Relaxed structures: Fm-3m Al(110) on Fm-3m CoSi2(110)

11 cells of Al(110) on 6 of CoSi2(110), with [3-3-2] along [1-1-1]; the film is strained by −1.5% and −1.5% in the plane and +1.6% along its normal. The learned potential PET-MAD placed the film on the substrate, for up to three pairs of terminations. DFT then relaxed up to 6 Å on each side of the interface, with the rest of the substrate held and the rest of the film rigid, and the same atoms of each slab alone.

The interface (Al99Co42Si84), relaxed in r2SCAN+rVV10:
225
Lattice="7.5065 5.3079 0 -7.5065 10.6159 0 0 0 38.4" pbc="T T F"
Co -0.005 5.311 6.898
Co 3.749 5.311 6.898
Co 7.502 5.311 6.898
Co -3.758 10.619 6.898
Co -0.005 10.619 6.898
Co 3.749 10.619 6.898
Si -1.88 4.032 6.962
Si 1.873 4.032 6.962
Si 5.627 4.032 6.962
Si -1.879 6.587 6.967
Si 1.874 6.587 6.967
Si 5.627 6.587 6.967
Si -5.633 9.34 6.962
Si -1.88 9.34 6.962
Si 1.873 9.34 6.962
Si -5.633 11.894 6.967
Si -1.879 11.894 6.967
Si 1.874 11.894 6.967
Si 0 1.322 8.741
Si 0 3.992 8.741
Si 3.753 3.993 8.741
Si -3.753 6.63 8.741
Si 0 6.63 8.741
Si 3.753 6.63 8.741
Si -3.753 9.3 8.741
Si 0 9.3 8.741
Si 3.753 9.3 8.741
Si -3.753 11.938 8.741
Si 0 11.938 8.741
Si 0 14.608 8.741
Co -1.877 2.656 8.767
Co 1.876 2.656 8.767
Co -5.631 7.964 8.767
Co -1.877 7.964 8.767
Co 1.876 7.964 8.767
Co -1.877 13.272 8.767
Si 1.876 1.327 10.641
Si -1.877 3.986 10.643
Si 1.876 3.986 10.643
Si 5.63 3.986 10.643
Co -0.002 5.308 10.608
Co 3.751 5.309 10.608
Co 7.505 5.309 10.608
Si -1.877 6.635 10.641
Si 1.876 6.635 10.641
Si 5.63 6.635 10.641
Si -5.63 9.294 10.643
Si -1.877 9.294 10.643
Si 1.876 9.294 10.643
Co -3.755 10.616 10.608
Co -0.002 10.616 10.608
Co 3.751 10.616 10.608
Si -1.877 11.943 10.641
Si 1.876 11.943 10.641
Si 0 1.327 12.492
Co -1.877 2.654 12.492
Co 1.877 2.654 12.492
Si 0 3.981 12.492
Si 3.753 3.981 12.492
Si -3.753 6.635 12.492
Si 0 6.635 12.492
Si 3.753 6.635 12.492
Co -5.63 7.962 12.492
Co -1.877 7.962 12.492
Co 1.877 7.962 12.492
Si -3.753 9.289 12.492
Si 0 9.289 12.492
Si 3.753 9.289 12.492
Si -3.753 11.943 12.492
Si 0 11.943 12.492
Co -1.877 13.27 12.492
Si 0 14.597 12.492
Si 1.873 1.348 14.399
Si -1.872 3.982 14.352
Si 1.874 3.971 14.377
Si 5.631 3.982 14.356
Co 0.004 5.313 14.403
Co 3.753 5.31 14.366
Si -1.879 6.632 14.358
Si 1.879 6.635 14.357
Si 5.651 6.625 14.361
Si -5.618 9.273 14.386
Si -1.898 9.289 14.375
Si 1.861 9.291 14.358
Co -7.489 10.603 14.38
Co -3.766 10.629 14.388
Co -0.013 10.621 14.361
Co 3.749 10.602 14.396
Si 1.879 11.944 14.362
Si -1.888 11.952 14.365
Co -1.808 2.659 16.212
Si 3.725 4.037 16.243
Si 3.769 6.67 16.196
Co -1.93 7.939 16.245
Co 1.852 7.957 16.219
Si -0.035 9.274 16.201
Si 0.003 11.937 16.212
Co -1.903 13.283 16.24
Si 0.013 14.587 16.246
Si 0.03 1.269 16.275
Co 1.868 2.672 16.326
Si 0.028 4.046 16.287
Si -3.766 6.56 16.27
Si -0.038 6.613 16.287
Co -5.599 7.948 16.28
Si -3.755 9.34 16.286
Si 3.778 9.281 16.264
Si -3.772 11.928 16.278
Si -1.774 3.888 18.041
Si 5.52 4.082 17.95
Si 1.901 11.811 17.984
Si -1.802 11.885 17.971
Si 1.887 4.11 18.059
Co 3.731 5.498 18.134
Si -1.989 6.669 18.058
Si 1.794 6.739 18.115
Si 5.689 6.671 18.113
Si 1.893 9.228 18.079
Si -5.62 9.274 18.126
Co 0.014 10.548 18.061
Si -1.872 9.243 18.151
Si -5.642 11.93 18.176
Co -0.021 15.836 18.208
Co 3.811 10.431 18.347
Co -3.727 10.648 18.27
Co -0.066 5.421 18.395
Al 3.947 8.031 19.677
Al -0.473 7.49 19.957
Al -1.964 5.178 20.166
Al -3.958 9.409 20.235
Al -2.801 11.93 20.237
Al -1.18 14.329 20.223
Al 0.05 0.911 20.274
Al 1.436 3.151 20.304
Al 2.803 5.515 20.283
Al 0.644 9.979 20.256
Al 2.142 12.443 20.305
Al 3.149 10.189 21.429
Al -1.033 2.982 21.549
Al 0.395 5.368 21.519
Al 1.786 7.79 21.493
Al 5.164 5.875 21.628
Al -2.946 7.309 21.583
Al -0.307 12.153 21.614
Al 3.846 3.429 21.676
Al -6.389 9.261 21.677
Al -1.638 9.71 21.677
Al -5.071 11.637 21.719
Al 4.131 8.057 22.929
Al -2 5.129 22.997
Al -0.588 7.518 22.972
Al 0.766 9.956 23.042
Al 0.046 0.811 23.091
Al 1.401 3.23 23.083
Al 2.789 5.636 23.055
Al -4.018 9.474 23.091
Al -2.657 11.888 23.083
Al 2.139 12.352 23.062
Al -1.293 14.32 23.076
Al 1.777 7.794 24.441
Al -0.996 2.986 24.455
Al 3.815 3.455 24.494
Al 0.394 5.391 24.48
Al 5.167 5.876 24.48
Al -2.976 7.294 24.46
Al -6.414 9.24 24.5
Al -1.622 9.716 24.495
Al 3.148 10.193 24.467
Al -5.056 11.652 24.517
Al -0.27 12.133 24.48
Al 0.066 0.798 25.939
Al 1.43 3.211 25.939
Al -1.982 5.141 25.939
Al 2.795 5.623 25.939
Al -0.617 7.553 25.939
Al 4.16 8.036 25.939
Al -4.029 9.483 25.939
Al 0.748 9.966 25.939
Al -2.664 11.896 25.939
Al 2.113 12.379 25.939
Al -1.299 14.309 25.939
Al -0.959 2.969 27.393
Al 3.818 3.451 27.393
Al 0.406 5.381 27.393
Al 5.183 5.864 27.393
Al -3.006 7.312 27.393
Al 1.771 7.794 27.393
Al -6.418 9.242 27.393
Al -1.641 9.724 27.393
Al 3.136 10.207 27.393
Al -5.053 11.654 27.393
Al -0.276 12.137 27.393
Al 0.067 0.796 28.789
Al 1.431 3.209 28.789
Al -1.981 5.139 28.789
Al 2.796 5.621 28.789
Al -0.616 7.551 28.789
Al 4.161 8.034 28.789
Al -4.028 9.482 28.789
Al 0.749 9.964 28.789
Al -2.663 11.894 28.789
Al 2.114 12.377 28.789
Al -1.298 14.307 28.789
Al -0.959 2.962 30.263
Al 3.817 3.445 30.263
Al 0.405 5.375 30.263
Al 5.182 5.858 30.263
Al -3.007 7.305 30.263
Al 1.77 7.788 30.263
Al -6.419 9.235 30.263
Al -1.642 9.718 30.263
Al 3.135 10.2 30.263
Al -5.054 11.648 30.263
Al -0.277 12.131 30.263
Al 0.063 0.791 31.62
Al 1.428 3.203 31.62
Al -1.984 5.134 31.62
Al 2.792 5.616 31.62
Al -0.62 7.546 31.62
Al 4.157 8.029 31.62
Al -4.032 9.476 31.62
Al 0.745 9.959 31.62
Al -2.667 11.889 31.62
Al 2.11 12.372 31.62
Al -1.302 14.302 31.62

The strained slab of Fm-3m Al(110) alone (Al99), relaxed in r2SCAN+rVV10:
99
Lattice="7.5065 5.3079 0 -7.5065 10.6159 0 0 0 25.6" pbc="T T F"
Al 0.057 0.791 7.113
Al 1.422 3.204 7.113
Al -1.99 5.134 7.113
Al 2.787 5.617 7.113
Al -0.625 7.547 7.113
Al 4.152 8.03 7.113
Al -4.037 9.477 7.114
Al 0.74 9.96 7.113
Al -2.673 11.89 7.113
Al 2.105 12.372 7.114
Al -1.308 14.302 7.113
Al -0.966 2.964 8.476
Al 3.811 3.446 8.476
Al 0.399 5.376 8.476
Al 5.176 5.859 8.476
Al -3.013 7.306 8.476
Al 1.764 7.789 8.476
Al -6.425 9.236 8.476
Al -1.648 9.719 8.476
Al 3.129 10.201 8.477
Al -5.06 11.649 8.476
Al -0.283 12.132 8.476
Al 0.058 0.793 9.92
Al 1.423 3.205 9.92
Al -1.989 5.135 9.92
Al 2.788 5.618 9.92
Al -0.624 7.548 9.92
Al 4.153 8.031 9.92
Al -4.036 9.478 9.92
Al 0.741 9.961 9.92
Al -2.672 11.891 9.92
Al 2.106 12.373 9.92
Al -1.307 14.304 9.92
Al -0.965 2.966 11.352
Al 3.812 3.448 11.352
Al 0.4 5.378 11.352
Al 5.177 5.861 11.352
Al -3.012 7.308 11.352
Al 1.765 7.791 11.352
Al -6.424 9.239 11.352
Al -1.647 9.721 11.352
Al 3.13 10.204 11.352
Al -5.059 11.651 11.352
Al -0.282 12.134 11.352
Al 0.06 0.795 12.795
Al 1.424 3.208 12.795
Al -1.988 5.138 12.795
Al 2.789 5.621 12.795
Al -0.623 7.551 12.795
Al 4.154 8.033 12.795
Al -4.035 9.481 12.795
Al 0.742 9.963 12.795
Al -2.67 11.894 12.795
Al 2.107 12.376 12.795
Al -1.305 14.306 12.795
Al -0.965 2.966 14.249
Al 3.812 3.449 14.249
Al 0.4 5.379 14.249
Al 5.177 5.862 14.249
Al -3.012 7.309 14.249
Al 1.765 7.792 14.249
Al -6.424 9.239 14.249
Al -1.647 9.722 14.249
Al 3.13 10.204 14.249
Al -5.059 11.652 14.249
Al -0.282 12.135 14.249
Al 0.061 0.793 15.644
Al 1.425 3.206 15.644
Al -1.987 5.136 15.644
Al 2.79 5.619 15.644
Al -0.622 7.549 15.644
Al 4.155 8.031 15.644
Al -4.034 9.479 15.644
Al 0.743 9.962 15.644
Al -2.669 11.892 15.644
Al 2.108 12.374 15.644
Al -1.304 14.304 15.644
Al -0.966 2.96 17.119
Al 3.811 3.442 17.119
Al 0.399 5.373 17.119
Al 5.176 5.855 17.119
Al -3.013 7.303 17.119
Al 1.764 7.785 17.119
Al -6.425 9.233 17.119
Al -1.648 9.715 17.119
Al 3.129 10.198 17.119
Al -5.06 11.646 17.119
Al -0.283 12.128 17.119
Al 0.057 0.788 18.476
Al 1.421 3.201 18.476
Al -1.991 5.131 18.476
Al 2.786 5.614 18.476
Al -0.626 7.544 18.476
Al 4.151 8.026 18.476
Al -4.038 9.474 18.476
Al 0.739 9.956 18.476
Al -2.673 11.887 18.476
Al 2.104 12.369 18.476
Al -1.308 14.299 18.476
